Computed properties of Sc2RuCu2 (I4/mmm)

Sc2RuCu2 was derived from Sc2RuZn2 (I4/mmm; itself a constructed crystal) by replacing Zn by Cu.

r2SCAN: meta-GGA DFT, gave the structure
HSE06: hybrid DFT, relaxed for itself
PBEsol: plane-wave DFT, relaxed for itself
PET-OMat-S: machine-learned potential, relaxed for itself

Computing times, on virtual CPUs of a shared AMD EPYC server
Method | k-points | One run
r2SCAN | 12×12×12 | 54 s on 1 CPU
PBEsol | 12×12×12 | 43 s on 1 CPU
r2SCAN+SOC | 12×12×12 | 81 s on 2 CPUs
HSE06 | 10×10×10 | 35 s on 8 CPUs
PET-OMat-S | n/a | under 1 s on 1 CPU
One run is the wall time to compute the 5-atom cell from scratch, at fixed geometry with those k-points, plus any analysis of its bands, orbitals and charges, which differs between methods.

HSE06 tends to make a metal's bands too wide and its moments too large, so a GGA is often nearer to measurement. The density of states is a broadened average over interpolated bands, and can be 20% or more from the value at the Fermi level itself.

The crystal is tetragonal (I4/mmm). Its primitive cell in JSON:
{"lattice_angstrom": [[0.0, -3.2301, 0.0], [-3.2301, 0.0, 0.0], [1.6151, -1.6151, -7.4389]], "species": ["Sc", "Sc", "Cu", "Cu", "Ru"], "fractional": [[0.3971, 0.6029, 0.2058], [0.6029, 0.3971, 0.7942], [0.211, 0.789, 0.5781], [0.789, 0.211, 0.4219], [0.0, 0.0, 0.0]]}

Property | Method and value
Formation energy (eV/atom) | r2SCAN gives −0.447, HSE06 gives −0.523, PBEsol gives −0.409, PET-OMat-S gives −0.417
Volume per atom (Å³) | r2SCAN gives 15.52, HSE06 gives 15.75, PBEsol gives 15.16, PET-OMat-S gives 15.78
Bulk modulus (GPa) | PBEsol gives 129, PET-OMat-S gives 111
Density of states at E_F (states/eV per atom) | r2SCAN gives 0.41, HSE06 gives 0.35, PBEsol gives 0.41
Shear modulus (GPa) | PBEsol gives 61, PET-OMat-S gives 52
Debye temperature from elasticity (K) | PBEsol gives 398, PET-OMat-S gives 369

It has no band gap in r2SCAN. It has none in HSE06 either.

At 0 K, r2SCAN finds no imaginary vibration at the zone centre.